Relaxed structures: Pm-3m ScPd3(100) on Pmc21 InGaN2(100) [wurtzite (11-20)]

2 cells of ScPd3(100) on 1 of InGaN2(100), with [01-1] along [001]; the film is strained by +4.3% and −2.8% in the plane and −0.6% along its normal. The learned potential PET-MAD placed the film on the substrate, for up to three pairs of terminations. DFT then relaxed up to 6 Å on each side of the interface, with the rest of the substrate held and the rest of the film rigid, and the same atoms of each slab alone.

The strained slab of Pm-3m ScPd3(100) alone (18 Pd and 6 Sc atoms), relaxed in r2SCAN+rVV10:
24
Lattice="5.4497 0 0 0 5.8485 0 0 0 23.04" pbc="T T F"
Pd 2.318 1.464 6.669
Pd 5.043 4.388 6.669
Sc 5.043 1.463 6.768
Sc 2.318 4.388 6.768
Pd 0.956 0.002 8.576
Pd 3.681 0.002 8.576
Pd 0.956 2.926 8.576
Pd 3.68 2.926 8.576
Pd 2.318 1.464 10.556
Sc 5.043 1.464 10.594
Sc 2.318 4.388 10.594
Pd 5.043 4.388 10.556
Pd 0.955 0.003 12.501
Pd 3.68 0 12.502
Pd 0.955 2.925 12.502
Pd 3.68 2.927 12.501
Pd 2.319 1.464 14.445
Pd 5.044 4.389 14.445
Sc 5.045 1.465 14.522
Sc 2.32 4.389 14.522
Pd 0.958 0.003 16.358
Pd 3.682 0.002 16.358
Pd 0.957 2.926 16.358
Pd 3.682 2.927 16.358

The interface (14 Ga, 14 In, 28 N, 18 Pd and 6 Sc atoms), relaxed in r2SCAN+rVV10:
80
Lattice="5.4497 0 0 0 5.8485 0 0 0 48" pbc="T T F"
N 4.89 1.085 7.207
N 2.165 4.765 7.208
In 2.839 0.889 7.316
In 0.112 4.96 7.313
Ga 0.002 1.978 8.825
N 1.946 2.096 8.817
N 4.671 3.754 8.816
Ga 2.727 3.872 8.825
In 2.729 1.014 10.524
N 4.904 1.08 10.524
In 0.004 4.834 10.524
N 2.178 4.769 10.525
Ga 0.007 1.987 12.185
N 1.951 2.085 12.185
N 4.676 3.763 12.185
Ga 2.732 3.862 12.185
In 2.726 1.012 13.855
N 4.896 1.078 13.855
In 0.001 4.837 13.855
N 2.172 4.771 13.855
Ga 0.007 1.987 15.526
N 1.951 2.085 15.526
N 4.676 3.763 15.526
Ga 2.732 3.862 15.526
In 2.726 1.012 17.196
N 4.896 1.078 17.196
In 0.001 4.837 17.196
N 2.172 4.771 17.196
Ga 0.007 1.987 18.867
N 1.951 2.085 18.867
N 4.676 3.763 18.867
Ga 2.732 3.862 18.867
In 2.726 1.012 20.537
N 4.896 1.078 20.537
In 0.001 4.837 20.537
N 2.172 4.771 20.537
Ga 0.007 1.987 22.208
N 1.951 2.085 22.208
N 4.676 3.763 22.208
Ga 2.732 3.862 22.208
In 2.726 1.012 23.879
N 4.896 1.078 23.879
In 0.001 4.837 23.879
N 2.172 4.771 23.879
Ga 0.016 1.999 25.529
Ga 2.741 3.85 25.529
N 1.96 2.075 25.563
N 4.685 3.773 25.563
N 4.885 1.077 27.169
N 2.16 4.771 27.169
In 2.729 0.997 27.252
In 0.004 4.851 27.252
Ga 5.409 1.969 28.82
Ga 2.684 3.879 28.82
N 1.923 2.076 28.893
N 4.647 3.771 28.893
Sc 2.147 1.446 30.819
Sc 4.872 4.4 30.819
Pd 4.853 1.354 31.147
Pd 2.128 4.492 31.147
Pd 0.776 2.92 32.924
Pd 3.5 2.926 32.924
Pd 0.776 0.002 33.044
Pd 3.501 5.843 33.044
Pd 4.859 1.495 34.938
Pd 2.134 4.351 34.938
Sc 2.138 1.47 34.968
Sc 4.862 4.375 34.968
Pd 3.498 0 36.889
Pd 0.773 2.924 36.889
Pd 3.498 2.922 36.889
Pd 0.773 5.846 36.889
Pd 4.861 1.461 38.832
Pd 2.137 4.386 38.832
Sc 2.138 1.462 38.909
Sc 4.863 4.386 38.909
Pd 3.5 0 40.745
Pd 0.775 2.924 40.745
Pd 3.499 2.923 40.745
Pd 0.774 5.848 40.745
